Relaxed structures from a DFT study of Ru(tmm)(CO)3 adsorbed on Ru(0001) precovered with 7.5 NH per nm²

They can include metastable forms and reference structures, such as a clean host or a free molecule. Learned potentials proposed many of the starting structures, and made any amorphous part.

A slab (C7H18N12O3Ru101), relaxed in rev-vdW-DF2 with the first 50 atoms held:
141
Lattice="13.5531 0 0 -6.7765 11.7373 0 0 0 27.5" pbc="T T F"
Ru 0 1.565 6
Ru 2.711 1.565 6
Ru 5.421 1.565 6
Ru 8.132 1.565 6
Ru 10.842 1.565 6
Ru -1.355 3.912 6
Ru 1.355 3.912 6
Ru 4.066 3.912 6
Ru 6.777 3.912 6
Ru 9.487 3.912 6
Ru -2.711 6.26 6
Ru 0 6.26 6
Ru 2.711 6.26 6
Ru 5.421 6.26 6
Ru 8.132 6.26 6
Ru -4.066 8.607 6
Ru -1.355 8.607 6
Ru 1.355 8.607 6
Ru 4.066 8.607 6
Ru 6.776 8.607 6
Ru -5.421 10.955 6
Ru -2.711 10.955 6
Ru 0 10.955 6
Ru 2.711 10.955 6
Ru 5.421 10.955 6
Ru 1.355 0.782 8.138
Ru 4.066 0.782 8.138
Ru 6.777 0.782 8.138
Ru 9.487 0.782 8.138
Ru 12.198 0.782 8.138
Ru 0 3.13 8.138
Ru 2.711 3.13 8.138
Ru 5.421 3.13 8.138
Ru 8.132 3.13 8.138
Ru 10.843 3.13 8.138
Ru -1.355 5.477 8.138
Ru 1.355 5.477 8.138
Ru 4.066 5.477 8.138
Ru 6.777 5.477 8.138
Ru 9.487 5.477 8.138
Ru -2.711 7.825 8.138
Ru 0 7.825 8.138
Ru 2.711 7.825 8.138
Ru 5.421 7.825 8.138
Ru 8.132 7.825 8.138
Ru -4.066 10.172 8.138
Ru -1.355 10.172 8.138
Ru 1.355 10.172 8.138
Ru 4.066 10.172 8.138
Ru 6.777 10.172 8.138
Ru 0.012 1.573 10.244
Ru 2.712 1.552 10.239
Ru 5.415 1.574 10.235
Ru 10.856 1.58 10.241
Ru -1.353 3.888 10.248
Ru 9.528 3.902 10.249
Ru 5.419 6.255 10.245
Ru -4.08 8.633 10.241
Ru 1.371 8.593 10.227
Ru 0.007 10.953 10.244
Ru 5.421 10.96 10.234
Ru 8.141 1.565 10.276
Ru 1.364 3.88 10.261
Ru 4.037 3.906 10.273
Ru 6.781 3.923 10.279
Ru -2.718 6.254 10.306
Ru -0.007 6.255 10.277
Ru 2.72 6.277 10.259
Ru 8.143 6.268 10.25
Ru -1.355 8.602 10.278
Ru 4.052 8.589 10.259
Ru 6.79 8.587 10.31
Ru -5.392 10.962 10.281
Ru -2.73 10.964 10.293
Ru 2.703 10.956 10.27
Ru 12.178 0.762 12.314
Ru 5.465 3.092 12.338
Ru 1.4 5.448 12.321
Ru -1.329 10.206 12.333
Ru 4.107 10.162 12.319
Ru 6.723 10.178 12.328
Ru 1.29 0.82 12.392
Ru 4.088 0.793 12.389
Ru 0.047 3.136 12.368
Ru 4.055 5.439 12.441
Ru 6.766 5.489 12.437
Ru -0.068 7.803 12.442
Ru 1.329 10.253 12.413
Ru 9.48 0.704 12.491
Ru 6.827 0.836 12.495
Ru 2.708 3.086 12.486
Ru 8.066 3.137 12.499
Ru 9.469 5.439 12.457
Ru -1.33 5.55 12.485
Ru -2.646 7.793 12.452
Ru 8.149 7.837 12.45
Ru 5.427 7.851 12.458
Ru 10.862 3.115 12.578
Ru 2.689 7.871 12.571
Ru -4.067 10.242 12.591
N 10.909 1.407 13.697
N 9.436 3.902 13.73
N -1.189 3.953 13.689
N 2.64 6.173 13.675
N 5.414 6.216 13.669
N 8.122 6.27 13.673
N -4.027 8.587 13.674
N 1.218 8.701 13.662
N 4.149 8.762 13.712
N 6.677 2.402 13.772
N -1.353 7.071 13.8
N 1.337 11.703 13.772
C -2.459 11.123 13.967
C -5.748 11.169 13.977
O -1.504 10.469 14.466
O 6.849 10.525 14.469
H 10.928 1.379 14.724
C 2.68 3.432 14.671
H -1.185 3.959 14.717
H 2.665 6.144 14.703
H 5.414 6.248 14.696
H 8.112 6.274 14.7
H -4.025 8.533 14.7
H 1.165 8.752 14.688
H 4.188 8.785 14.739
Ru 2.681 0.266 14.752
H 6.729 2.361 14.796
H 9.414 3.944 14.758
H 1.784 4.05 14.815
H 3.588 4.024 14.839
H -1.346 7.125 14.825
H 1.28 11.66 14.796
H 0.506 1.981 15.547
C 2.654 2.295 15.609
H 4.8 2.021 15.652
C 1.442 1.653 16.008
C 3.853 1.667 16.064
C -4.097 10.787 16.169
H 1.356 1.223 17.007
O -4.096 9.944 16.969
H 3.9 1.232 17.063

A slab (C7H18N12O3Ru101), relaxed in rev-vdW-DF2 with the first 50 atoms held:
141
Lattice="13.5531 0 0 -6.7765 11.7373 0 0 0 27.5" pbc="T T F"
Ru 0 1.565 6
Ru 2.711 1.565 6
Ru 5.421 1.565 6
Ru 8.132 1.565 6
Ru 10.842 1.565 6
Ru -1.355 3.912 6
Ru 1.355 3.912 6
Ru 4.066 3.912 6
Ru 6.777 3.912 6
Ru 9.487 3.912 6
Ru -2.711 6.26 6
Ru 0 6.26 6
Ru 2.711 6.26 6
Ru 5.421 6.26 6
Ru 8.132 6.26 6
Ru -4.066 8.607 6
Ru -1.355 8.607 6
Ru 1.355 8.607 6
Ru 4.066 8.607 6
Ru 6.776 8.607 6
Ru -5.421 10.955 6
Ru -2.711 10.955 6
Ru 0 10.955 6
Ru 2.711 10.955 6
Ru 5.421 10.955 6
Ru 1.355 0.782 8.138
Ru 4.066 0.782 8.138
Ru 6.777 0.782 8.138
Ru 9.487 0.782 8.138
Ru 12.198 0.782 8.138
Ru 0 3.13 8.138
Ru 2.711 3.13 8.138
Ru 5.421 3.13 8.138
Ru 8.132 3.13 8.138
Ru 10.843 3.13 8.138
Ru -1.355 5.477 8.138
Ru 1.355 5.477 8.138
Ru 4.066 5.477 8.138
Ru 6.777 5.477 8.138
Ru 9.487 5.477 8.138
Ru -2.711 7.825 8.138
Ru 0 7.825 8.138
Ru 2.711 7.825 8.138
Ru 5.421 7.825 8.138
Ru 8.132 7.825 8.138
Ru -4.066 10.172 8.138
Ru -1.355 10.172 8.138
Ru 1.355 10.172 8.138
Ru 4.066 10.172 8.138
Ru 6.777 10.172 8.138
Ru 2.711 1.549 10.238
Ru 0.018 1.58 10.235
Ru 5.415 1.574 10.233
Ru -1.343 3.889 10.231
Ru 9.52 3.901 10.231
Ru 5.422 6.254 10.245
Ru 8.138 6.268 10.248
Ru -4.078 8.631 10.238
Ru 1.382 8.595 10.23
Ru 0.013 10.955 10.244
Ru 5.417 10.952 10.239
Ru 8.129 1.568 10.256
Ru 10.837 1.589 10.26
Ru 1.36 3.88 10.264
Ru 4.036 3.902 10.272
Ru 6.784 3.924 10.278
Ru -2.717 6.253 10.311
Ru -0.006 6.255 10.274
Ru 2.713 6.273 10.259
Ru -1.359 8.601 10.278
Ru 4.054 8.576 10.253
Ru 6.786 8.586 10.312
Ru 2.707 10.947 10.287
Ru -5.391 10.966 10.285
Ru -2.728 10.964 10.293
Ru 12.146 0.767 12.302
Ru 5.469 3.094 12.338
Ru 1.392 5.446 12.322
Ru -1.325 10.209 12.329
Ru 6.757 10.16 12.332
Ru 1.294 0.823 12.387
Ru 4.09 0.799 12.389
Ru 0.018 3.122 12.368
Ru 4.056 5.434 12.437
Ru 9.46 5.444 12.449
Ru 6.766 5.49 12.44
Ru -0.066 7.804 12.445
Ru 5.428 7.846 12.449
Ru 1.31 10.238 12.428
Ru 4.127 10.243 12.448
Ru 6.836 0.845 12.475
Ru 2.7 3.087 12.49
Ru 8.093 3.123 12.478
Ru 10.843 3.142 12.454
Ru -1.328 5.544 12.483
Ru -2.646 7.787 12.456
Ru 8.149 7.836 12.45
Ru 9.53 0.702 12.552
Ru 2.684 7.872 12.564
Ru -4.061 10.246 12.592
N -1.258 3.902 13.663
N 9.477 3.864 13.701
N 2.639 6.171 13.665
N 5.41 6.211 13.668
N 8.126 6.268 13.678
N -4.027 8.59 13.675
N 1.219 8.693 13.673
N 4.148 8.719 13.701
N 11 0.035 13.765
N 6.694 2.409 13.757
N -1.349 7.062 13.799
N 1.307 11.704 13.766
C -2.452 11.131 13.964
C -5.728 11.153 13.973
O -1.491 10.481 14.459
O 6.878 10.494 14.467
C 2.657 3.438 14.672
H -1.281 3.906 14.689
H 9.471 3.91 14.728
H 2.662 6.149 14.694
H 5.41 6.251 14.695
H 8.117 6.279 14.705
H -4.03 8.537 14.701
H 1.165 8.736 14.699
H 4.187 8.755 14.728
Ru 2.688 0.271 14.751
H 6.754 2.356 14.78
H 1.751 4.041 14.815
H 3.557 4.042 14.841
H -1.341 7.117 14.824
H 1.239 11.668 14.79
H 4.288 11.723 14.788
H 0.502 1.966 15.558
H 4.796 2.049 15.636
C 2.648 2.3 15.609
C 1.443 1.646 16.014
C 3.856 1.684 16.055
C -4.08 10.797 16.172
H 1.368 1.217 17.014
O -4.077 9.96 16.978
H 3.915 1.249 17.054

A slab (C7H18N12O3Ru101), relaxed in rev-vdW-DF2 with the first 50 atoms held:
141
Lattice="13.5531 0 0 -6.7765 11.7373 0 0 0 27.5" pbc="T T F"
Ru 0 1.565 6
Ru 2.711 1.565 6
Ru 5.421 1.565 6
Ru 8.132 1.565 6
Ru 10.842 1.565 6
Ru -1.355 3.912 6
Ru 1.355 3.912 6
Ru 4.066 3.912 6
Ru 6.777 3.912 6
Ru 9.487 3.912 6
Ru -2.711 6.26 6
Ru 0 6.26 6
Ru 2.711 6.26 6
Ru 5.421 6.26 6
Ru 8.132 6.26 6
Ru -4.066 8.607 6
Ru -1.355 8.607 6
Ru 1.355 8.607 6
Ru 4.066 8.607 6
Ru 6.776 8.607 6
Ru -5.421 10.955 6
Ru -2.711 10.955 6
Ru 0 10.955 6
Ru 2.711 10.955 6
Ru 5.421 10.955 6
Ru 1.355 0.782 8.138
Ru 4.066 0.782 8.138
Ru 6.777 0.782 8.138
Ru 9.487 0.782 8.138
Ru 12.198 0.782 8.138
Ru 0 3.13 8.138
Ru 2.711 3.13 8.138
Ru 5.421 3.13 8.138
Ru 8.132 3.13 8.138
Ru 10.843 3.13 8.138
Ru -1.355 5.477 8.138
Ru 1.355 5.477 8.138
Ru 4.066 5.477 8.138
Ru 6.777 5.477 8.138
Ru 9.487 5.477 8.138
Ru -2.711 7.825 8.138
Ru 0 7.825 8.138
Ru 2.711 7.825 8.138
Ru 5.421 7.825 8.138
Ru 8.132 7.825 8.138
Ru -4.066 10.172 8.138
Ru -1.355 10.172 8.138
Ru 1.355 10.172 8.138
Ru 4.066 10.172 8.138
Ru 6.777 10.172 8.138
Ru 0.014 1.571 10.249
Ru 2.713 1.561 10.238
Ru 5.413 1.568 10.234
Ru 10.846 1.587 10.25
Ru 9.524 3.912 10.244
Ru -4.086 8.619 10.245
Ru 1.372 8.594 10.228
Ru 0.011 10.953 10.247
Ru 5.423 10.96 10.226
Ru 8.139 1.567 10.274
Ru -1.344 3.883 10.252
Ru 1.364 3.873 10.273
Ru 4.027 3.908 10.292
Ru 6.788 3.914 10.251
Ru 0.002 6.25 10.275
Ru -2.705 6.257 10.267
Ru 2.72 6.277 10.261
Ru 5.42 6.264 10.263
Ru 8.142 6.283 10.266
Ru -1.354 8.601 10.278
Ru 4.053 8.58 10.285
Ru 6.78 8.612 10.262
Ru -5.409 10.956 10.29
Ru -2.727 10.965 10.281
Ru 2.701 10.958 10.274
Ru 12.16 0.747 12.315
Ru 5.479 3.092 12.315
Ru 1.404 5.432 12.341
Ru 6.782 5.492 12.347
Ru -1.331 10.206 12.328
Ru 4.092 10.16 12.34
Ru 1.233 0.765 12.449
Ru 4.083 0.801 12.364
Ru 0.055 3.135 12.39
Ru 9.436 5.442 12.357
Ru -2.648 7.764 12.427
Ru -0.07 7.795 12.439
Ru 1.332 10.248 12.417
Ru 6.752 10.195 12.357
Ru 9.466 0.703 12.484
Ru 6.822 0.837 12.51
Ru 8.069 3.182 12.486
Ru 4.077 5.437 12.451
Ru -1.326 5.535 12.469
Ru 8.189 7.809 12.472
Ru 2.732 3.07 12.553
Ru 10.838 3.129 12.585
Ru 5.448 7.82 12.582
Ru 2.68 7.853 12.558
Ru -4.032 10.225 12.555
N 10.878 1.417 13.681
N -1.202 3.947 13.688
N 9.393 4.008 13.735
N 5.501 6.113 13.715
N 2.656 6.167 13.679
N -3.964 8.55 13.675
N 1.214 8.687 13.656
N 4.064 8.743 13.725
N 6.863 8.703 13.679
N 6.7 2.431 13.762
N -1.358 7.052 13.784
N 1.336 11.7 13.778
C -2.6 11.071 13.882
C 0.542 0.302 14.276
O -1.643 10.474 14.46
Ru 2.628 0.453 14.713
H 10.969 1.327 14.701
C 3.039 3.474 14.749
H -1.195 3.962 14.716
H 5.498 6.124 14.743
H 2.69 6.165 14.707
H -3.921 8.522 14.7
H 1.175 8.725 14.682
H 6.898 8.747 14.706
H 6.776 2.435 14.786
H 3.997 4.002 14.793
H 9.366 4.021 14.763
H -1.372 7.107 14.809
H 4.067 8.754 14.754
H 1.298 11.666 14.803
H 2.194 4.147 14.935
O 13.186 0.124 15.035
H 5.062 1.673 15.442
C 3.009 2.358 15.698
H 0.851 2.372 15.922
C -4.376 10.828 15.943
C 4.119 1.489 15.957
C 1.777 1.873 16.218
O -4.527 9.911 16.646
H 4.195 0.994 16.926
H 1.749 1.36 17.18

A slab (C7H18N12O3Ru101), relaxed in rev-vdW-DF2 with the first 50 atoms held:
141
Lattice="13.5531 0 0 -6.7765 11.7373 0 0 0 27.5" pbc="T T F"
Ru 0 1.565 6
Ru 2.711 1.565 6
Ru 5.421 1.565 6
Ru 8.132 1.565 6
Ru 10.842 1.565 6
Ru -1.355 3.912 6
Ru 1.355 3.912 6
Ru 4.066 3.912 6
Ru 6.777 3.912 6
Ru 9.487 3.912 6
Ru -2.711 6.26 6
Ru 0 6.26 6
Ru 2.711 6.26 6
Ru 5.421 6.26 6
Ru 8.132 6.26 6
Ru -4.066 8.607 6
Ru -1.355 8.607 6
Ru 1.355 8.607 6
Ru 4.066 8.607 6
Ru 6.776 8.607 6
Ru -5.421 10.955 6
Ru -2.711 10.955 6
Ru 0 10.955 6
Ru 2.711 10.955 6
Ru 5.421 10.955 6
Ru 1.355 0.782 8.138
Ru 4.066 0.782 8.138
Ru 6.777 0.782 8.138
Ru 9.487 0.782 8.138
Ru 12.198 0.782 8.138
Ru 0 3.13 8.138
Ru 2.711 3.13 8.138
Ru 5.421 3.13 8.138
Ru 8.132 3.13 8.138
Ru 10.843 3.13 8.138
Ru -1.355 5.477 8.138
Ru 1.355 5.477 8.138
Ru 4.066 5.477 8.138
Ru 6.777 5.477 8.138
Ru 9.487 5.477 8.138
Ru -2.711 7.825 8.138
Ru 0 7.825 8.138
Ru 2.711 7.825 8.138
Ru 5.421 7.825 8.138
Ru 8.132 7.825 8.138
Ru -4.066 10.172 8.138
Ru -1.355 10.172 8.138
Ru 1.355 10.172 8.138
Ru 4.066 10.172 8.138
Ru 6.777 10.172 8.138
Ru 2.709 1.549 10.238
Ru 0.008 1.562 10.231
Ru 5.416 1.569 10.243
Ru 6.776 3.894 10.244
Ru -2.722 6.286 10.227
Ru 2.734 6.268 10.231
Ru -4.045 8.631 10.242
Ru 4.041 8.614 10.248
Ru 8.142 1.568 10.277
Ru 10.844 1.555 10.255
Ru -1.36 3.91 10.28
Ru 1.375 3.895 10.269
Ru 4.051 3.889 10.265
Ru 9.473 3.911 10.272
Ru 0.003 6.253 10.27
Ru 5.431 6.255 10.275
Ru 8.15 6.252 10.306
Ru -1.376 8.592 10.272
Ru 1.367 8.589 10.258
Ru 6.785 8.604 10.274
Ru -5.39 10.957 10.292
Ru -2.733 10.963 10.281
Ru 0.017 10.95 10.264
Ru 2.714 10.957 10.255
Ru 5.407 10.951 10.266
Ru 6.767 0.778 12.338
Ru 12.225 0.805 12.336
Ru 4.001 5.446 12.322
Ru -0.011 7.861 12.339
Ru -1.302 10.168 12.329
Ru 6.724 10.21 12.331
Ru 1.293 0.804 12.387
Ru 4.147 0.807 12.39
Ru 0.016 3.181 12.37
Ru 5.388 3.154 12.351
Ru -2.672 7.814 12.443
Ru 5.497 7.798 12.442
Ru 8.081 7.795 12.447
Ru 1.319 10.155 12.449
Ru 4.095 10.157 12.432
Ru 2.773 3.052 12.501
Ru 10.857 3.115 12.464
Ru 1.32 5.408 12.463
Ru -1.284 5.456 12.458
Ru 9.541 5.465 12.465
Ru 6.754 5.554 12.481
Ru 9.506 0.772 12.554
Ru 8.088 3.162 12.576
Ru 2.694 7.798 12.579
Ru -4.058 10.246 12.58
N 8.007 1.498 13.703
N 11.012 1.552 13.704
N 9.529 3.944 13.729
N 6.595 3.978 13.696
N 2.733 6.127 13.688
N -2.611 6.275 13.687
N -4.072 8.577 13.651
N 1.181 8.602 13.717
N 4.196 8.608 13.685
N 2.714 10.895 13.672
N -0.001 4.627 13.768
N 6.787 7.068 13.793
C -5.723 11.157 13.971
C -2.409 11.164 13.97
O -1.46 10.508 14.468
O 6.885 10.494 14.468
Ru 2.71 0.26 14.748
H 7.999 1.475 14.731
H 11.005 1.544 14.732
C 2.936 3.392 14.677
H 6.602 3.985 14.724
H 2.717 6.109 14.717
H -2.627 6.267 14.715
H -4.068 8.519 14.677
H 1.144 8.648 14.742
H 4.246 8.639 14.711
H 2.719 10.859 14.699
H 3.893 3.912 14.817
H 9.549 3.957 14.758
H 2.103 4.082 14.847
H -0.02 4.655 14.794
H 6.77 7.112 14.819
H 0.662 2.127 15.547
C 2.827 2.27 15.625
H 4.952 1.82 15.675
C 1.566 1.724 16.013
C 3.974 1.55 16.082
C -4.12 10.766 16.146
O -4.153 9.918 16.941
H 1.441 1.282 17.002
H 3.98 1.108 17.08

A slab (C7H18N12O3Ru101), relaxed in rev-vdW-DF2 with the first 50 atoms held:
141
Lattice="13.5531 0 0 -6.7765 11.7373 0 0 0 27.5" pbc="T T F"
Ru 0 1.565 6
Ru 2.711 1.565 6
Ru 5.421 1.565 6
Ru 8.132 1.565 6
Ru 10.842 1.565 6
Ru -1.355 3.912 6
Ru 1.355 3.912 6
Ru 4.066 3.912 6
Ru 6.777 3.912 6
Ru 9.487 3.912 6
Ru -2.711 6.26 6
Ru 0 6.26 6
Ru 2.711 6.26 6
Ru 5.421 6.26 6
Ru 8.132 6.26 6
Ru -4.066 8.607 6
Ru -1.355 8.607 6
Ru 1.355 8.607 6
Ru 4.066 8.607 6
Ru 6.776 8.607 6
Ru -5.421 10.955 6
Ru -2.711 10.955 6
Ru 0 10.955 6
Ru 2.711 10.955 6
Ru 5.421 10.955 6
Ru 1.355 0.782 8.138
Ru 4.066 0.782 8.138
Ru 6.777 0.782 8.138
Ru 9.487 0.782 8.138
Ru 12.198 0.782 8.138
Ru 0 3.13 8.138
Ru 2.711 3.13 8.138
Ru 5.421 3.13 8.138
Ru 8.132 3.13 8.138
Ru 10.843 3.13 8.138
Ru -1.355 5.477 8.138
Ru 1.355 5.477 8.138
Ru 4.066 5.477 8.138
Ru 6.777 5.477 8.138
Ru 9.487 5.477 8.138
Ru -2.711 7.825 8.138
Ru 0 7.825 8.138
Ru 2.711 7.825 8.138
Ru 5.421 7.825 8.138
Ru 8.132 7.825 8.138
Ru -4.066 10.172 8.138
Ru -1.355 10.172 8.138
Ru 1.355 10.172 8.138
Ru 4.066 10.172 8.138
Ru 6.777 10.172 8.138
Ru 5.407 1.579 10.222
Ru 10.872 1.556 10.23
Ru 1.355 3.914 10.236
Ru 8.115 6.246 10.226
Ru -2.733 6.254 10.249
Ru 5.435 6.254 10.243
Ru -1.338 8.612 10.248
Ru 1.361 8.591 10.225
Ru 4.058 8.607 10.248
Ru -2.689 10.98 10.241
Ru 5.403 10.969 10.244
Ru -0.025 1.547 10.29
Ru 2.728 1.552 10.285
Ru 8.14 1.558 10.289
Ru -1.351 3.899 10.261
Ru 4.072 3.916 10.252
Ru 6.771 3.933 10.287
Ru 9.498 3.907 10.296
Ru 0.014 6.275 10.278
Ru 2.715 6.258 10.265
Ru -4.069 8.604 10.285
Ru 6.781 8.602 10.294
Ru -5.422 10.949 10.283
Ru -0.012 10.945 10.322
Ru 2.716 10.963 10.297
Ru 1.359 0.82 12.331
Ru 8.089 3.172 12.336
Ru -1.413 5.452 12.34
Ru -2.645 7.818 12.343
Ru 0.052 3.125 12.376
Ru 5.415 3.126 12.357
Ru 2.711 3.151 12.365
Ru 1.371 5.461 12.376
Ru 4.081 5.479 12.365
Ru 2.711 7.843 12.361
Ru 5.351 7.811 12.377
Ru 4.132 10.123 12.376
Ru 4.058 0.815 12.476
Ru 6.849 0.776 12.484
Ru 9.422 0.776 12.473
Ru 12.22 0.816 12.495
Ru 10.866 3.201 12.461
Ru 6.764 5.447 12.493
Ru 9.555 5.454 12.455
Ru 0.012 7.814 12.468
Ru 8.16 7.887 12.466
Ru -1.397 10.148 12.482
Ru 6.833 10.131 12.476
Ru -4.13 10.158 12.47
Ru 1.386 10.242 12.486
N 5.462 1.65 13.68
N 10.804 1.623 13.675
N 1.379 3.9 13.675
N 5.344 6.28 13.684
N 8.185 6.26 13.659
N -1.389 8.526 13.706
N 1.439 8.598 13.672
N 5.436 10.908 13.675
N -2.782 10.981 13.693
N 8.139 0.009 13.817
N -2.649 4.743 13.784
N -5.414 9.384 13.804
H 5.451 1.642 14.706
H 10.79 1.625 14.702
H 1.405 3.888 14.701
H 5.342 6.293 14.71
H 8.203 6.297 14.684
H -1.365 8.533 14.733
H 1.426 8.629 14.697
H 5.419 10.899 14.701
H -2.775 10.969 14.72
H 8.13 0.006 14.843
H -2.713 4.723 14.809
H -5.397 9.383 14.83
H -0.552 5.618 15.212
H 1.001 6.534 15.576
C 0.113 6.035 15.973
O -3.725 7.513 16.251
C -2.674 7.423 16.721
O 0.273 9.933 16.89
H -1.779 4.497 17.087
C -0.217 8.921 17.157
C 0.16 5.471 17.288
Ru -0.969 7.208 17.581
C -1.088 4.969 17.787
H 1.842 6.716 17.899
C 0.938 6.21 18.241
H -1.146 4.623 18.82
H 0.932 5.898 19.287
C -1.591 7.65 19.343
O -1.937 7.882 20.418

A slab (C7H18N12O3Ru101), relaxed in rev-vdW-DF2 with the first 50 atoms held:
141
Lattice="13.5531 0 0 -6.7765 11.7373 0 0 0 27.5" pbc="T T F"
Ru 0 1.565 6
Ru 2.711 1.565 6
Ru 5.421 1.565 6
Ru 8.132 1.565 6
Ru 10.842 1.565 6
Ru -1.355 3.912 6
Ru 1.355 3.912 6
Ru 4.066 3.912 6
Ru 6.777 3.912 6
Ru 9.487 3.912 6
Ru -2.711 6.26 6
Ru 0 6.26 6
Ru 2.711 6.26 6
Ru 5.421 6.26 6
Ru 8.132 6.26 6
Ru -4.066 8.607 6
Ru -1.355 8.607 6
Ru 1.355 8.607 6
Ru 4.066 8.607 6
Ru 6.776 8.607 6
Ru -5.421 10.955 6
Ru -2.711 10.955 6
Ru 0 10.955 6
Ru 2.711 10.955 6
Ru 5.421 10.955 6
Ru 1.355 0.782 8.138
Ru 4.066 0.782 8.138
Ru 6.777 0.782 8.138
Ru 9.487 0.782 8.138
Ru 12.198 0.782 8.138
Ru 0 3.13 8.138
Ru 2.711 3.13 8.138
Ru 5.421 3.13 8.138
Ru 8.132 3.13 8.138
Ru 10.843 3.13 8.138
Ru -1.355 5.477 8.138
Ru 1.355 5.477 8.138
Ru 4.066 5.477 8.138
Ru 6.777 5.477 8.138
Ru 9.487 5.477 8.138
Ru -2.711 7.825 8.138
Ru 0 7.825 8.138
Ru 2.711 7.825 8.138
Ru 5.421 7.825 8.138
Ru 8.132 7.825 8.138
Ru -4.066 10.172 8.138
Ru -1.355 10.172 8.138
Ru 1.355 10.172 8.138
Ru 4.066 10.172 8.138
Ru 6.777 10.172 8.138
Ru 0.001 1.548 10.236
Ru 10.871 1.56 10.227
Ru 6.78 3.891 10.221
Ru -2.718 6.287 10.229
Ru 2.737 6.279 10.223
Ru -4.047 8.623 10.25
Ru 1.358 8.57 10.232
Ru 4.034 8.622 10.238
Ru 0.01 10.956 10.247
Ru 2.702 1.531 10.269
Ru 5.418 1.587 10.262
Ru 8.129 1.584 10.277
Ru -1.364 3.895 10.314
Ru 1.345 3.909 10.276
Ru 4.106 3.913 10.274
Ru 9.48 3.9 10.256
Ru 0.007 6.25 10.266
Ru 5.43 6.255 10.27
Ru 8.146 6.253 10.314
Ru -1.37 8.582 10.271
Ru 6.784 8.598 10.279
Ru 2.715 10.948 10.268
Ru -5.392 10.963 10.302
Ru -2.733 10.963 10.273
Ru 5.417 10.972 10.276
Ru 6.822 0.743 12.334
Ru 4.063 0.772 12.35
Ru 2.775 3.116 12.312
Ru 3.991 5.504 12.309
Ru 0.012 7.871 12.339
Ru -1.313 10.131 12.332
Ru 4.112 10.141 12.343
Ru 6.743 10.198 12.345
Ru 12.132 0.751 12.423
Ru -2.676 7.787 12.439
Ru 1.32 10.234 12.449
Ru 9.413 0.726 12.473
Ru 1.385 0.789 12.516
Ru 5.306 3.098 12.542
Ru 8.071 3.148 12.457
Ru 10.777 3.085 12.462
Ru -0.005 3.204 12.461
Ru 1.33 5.43 12.48
Ru -1.276 5.456 12.466
Ru 6.747 5.536 12.479
Ru 9.531 5.451 12.451
Ru 5.473 7.823 12.463
Ru 8.055 7.764 12.453
Ru 2.706 7.833 12.6
Ru -4.035 10.192 12.621
N -0.052 1.593 13.619
N 10.788 1.475 13.691
N 6.698 3.919 13.677
N 9.442 3.901 13.698
N 2.742 6.146 13.724
N -2.631 6.244 13.681
N -4.093 8.505 13.66
N 1.213 8.671 13.702
N 4.176 8.71 13.713
N 8.037 0.016 13.769
N 0.011 4.702 13.8
N 6.75 7.051 13.798
C -2.381 10.833 14.005
C -5.491 11.03 14.011
H 2.896 3.609 14.137
C 3.966 3.193 14.31
O -1.429 10.193 14.498
O 7.052 10.44 14.484
H -0.086 1.539 14.644
H 10.795 1.489 14.718
H 6.718 3.941 14.705
H 9.432 3.907 14.726
H -2.652 6.245 14.708
H -4.087 8.454 14.688
H 1.161 8.724 14.727
H 4.231 8.73 14.739
Ru 2.951 0.188 14.782
H 4.402 4.091 14.792
H 0.003 4.724 14.826
H 2.724 6.137 14.753
H 6.748 7.105 14.823
H 1.252 11.707 14.794
H 5.66 1.19 15.263
C 3.733 2.16 15.371
H 1.636 2.679 15.586
C 4.714 1.24 15.808
C 2.433 2.035 15.97
C -4.071 10.896 16.349
H 4.721 0.888 16.841
H 2.346 1.762 17.023
O -4.209 10.187 17.258
